IrAgS4 (P2/m)

This crystal was built from IrAuS4 (P2/m; itself a constructed crystal) by replacing Au by Ag.

Method
We optimised the atoms and lattice with plane-wave r2SCAN in our DFT code, keeping the symmetry. We then ran the hybrid HSE06 (VASP) on the result. For comparison we relaxed it with PBEsol (our DFT code) and r2SCAN+D3(BJ)-ATM+SOC (our DFT code).

Computing times, on virtual CPUs of a shared AMD EPYC server
Method | k-points | One run
r2SCAN (our DFT code) | 8×10×5 | 85 s on 1 CPU
PBEsol (our DFT code) | 8×10×5 | 48 s on 1 CPU
r2SCAN+D3(BJ)-ATM+SOC (our DFT code) | 8×10×5 | 93 s on 2 CPUs
PBE0 (our DFT code) | 4×5×3 | 69 s on 1 CPU
HSE06 (VASP) | 5×6×3 | not given
One run is the wall time to compute the 6-atom cell from scratch, at fixed geometry with those k-points, plus any analysis of its bands, orbitals and charges, which differs between methods. Semilocal runs correct the energies, forces and stresses of PBE0 (our DFT code) for a coarse k-mesh, and a single run's time leaves them out.

The formation energy's elemental references include the S8 molecule.

Structure
data_IrAgS4
_symmetry_space_group_name_H-M 'P2/m'
_symmetry_Int_Tables_number 10
_cell_length_a 4.528
_cell_length_b 3.586
_cell_length_c 6.986
_cell_angle_alpha 90
_cell_angle_beta 93.3
_cell_angle_gamma 90
loop_
_atom_site_label
_atom_site_fract_x
_atom_site_fract_y
_atom_site_fract_z
S1 0.3059 0 0.4072
S2 0.7931 0.5 0.1826
Ir1 0 0.5 0.5
Ag1 0 0 0

Ag has 4 S at 2.42 Å; Ir has 6 S at 2.36 to 2.38 Å.

Stability
At 0 K, PBEsol finds no imaginary vibration at the zone centre.

Properties
Property | r2SCAN | HSE06 | PBEsol | r2SCAN+D3(BJ)-ATM+SOC
Band gap (eV) | 0.16 | 0.56 | 0.00 | 0.12
Formation energy (eV/atom) | −0.276 | n/a | −0.256 | −0.338
Volume per atom (Å³) | 18.87 | n/a | 18.11 | 18.55
Bulk modulus (GPa) | 65 | n/a | 61 | n/a
Shear modulus (GPa) | 45 | n/a | 42 | n/a
Debye temperature from elasticity (K) | 331 | n/a | 319 | n/a
Highest TO phonon at Γ (cm⁻¹) | n/a | n/a | 433 | n/a

PBE0 typically makes a semiconductor's gap 0.5 eV too wide. The hybrid PBE0 in our DFT code disagrees on the band gap, giving 1.21 eV.